Relaxed point defects in CrSbSe3 (Pnma)

Each is one defect in a periodic cell, named by the atoms that it adds and removes. Nearby atoms may have rearranged, and its site needn't be the most stable one. Unless it was free, the lattice is the bulk crystal's, which may come from another functional.

One Sb vacancy (Cr12Sb11Se36, net moment 35 μB), relaxed in r2SCAN+rVV10:
59
Lattice="-9.2478 -3.8018 0 0 -11.4054 0 -18.4956 -11.4054 13.3653" pbc="T T T"
Se -3.009 -10.439 0.199
Se -3.02 -6.636 0.22
Se -3.004 -2.821 0.214
Cr -7.809 -14.228 0.605
Cr -7.832 -10.445 0.607
Cr -7.779 -6.65 0.613
Se -9.236 -4.742 1.443
Se -9.246 -12.351 1.477
Se -9.236 -8.536 1.464
Sb -4.89 -8.565 2.094
Sb -4.883 -4.739 2.063
Sb -4.928 -12.351 2.16
Se -6.567 -6.644 2.845
Se -6.607 -14.271 2.861
Se -6.614 -10.439 2.87
Se -11.315 -14.268 3.828
Se -11.234 -6.718 3.804
Se -11.199 -10.517 3.88
Sb -9.595 -16.173 4.47
Sb -9.504 -8.594 4.617
Sb -9.6 -12.421 4.718
Se -13.839 -8.608 5.226
Se -13.944 -16.215 5.293
Se -13.903 -12.377 5.264
Cr -12.431 -18.09 6.066
Cr -12.495 -14.278 6.1
Cr -12.431 -10.522 6.126
Se -16.859 -10.469 6.349
Se -16.898 -14.332 6.548
Se -16.942 -18.206 6.801
Se -10.902 -16.217 6.838
Se -10.854 -8.567 6.917
Se -10.924 -12.425 6.987
Cr -15.245 -8.59 7.245
Cr -15.363 -12.382 7.303
Cr -15.336 -16.205 7.424
Se -13.82 -18.106 8.139
Se -13.893 -14.249 8.144
Se -13.902 -10.477 8.157
Sb -18.363 -10.271 8.494
Se -17.06 -19.304 8.943
Sb -18.041 -14.329 9.028
Se -16.569 -12.177 9.501
Se -16.321 -16.083 9.703
Se -21.107 -19.929 10.523
Se -21.126 -16.154 10.534
Se -21.092 -12.349 10.512
Sb -22.801 -21.844 11.2
Sb -22.865 -18.061 11.221
Sb -22.816 -14.247 11.241
Se -18.468 -21.799 11.916
Se -18.473 -18.029 11.937
Se -18.486 -14.236 11.965
Cr -19.91 -19.934 12.794
Cr -19.93 -16.156 12.787
Cr -19.924 -12.316 12.765
Se -24.729 -16.138 13.13
Se -24.738 -23.743 13.172
Se -24.72 -19.955 13.157
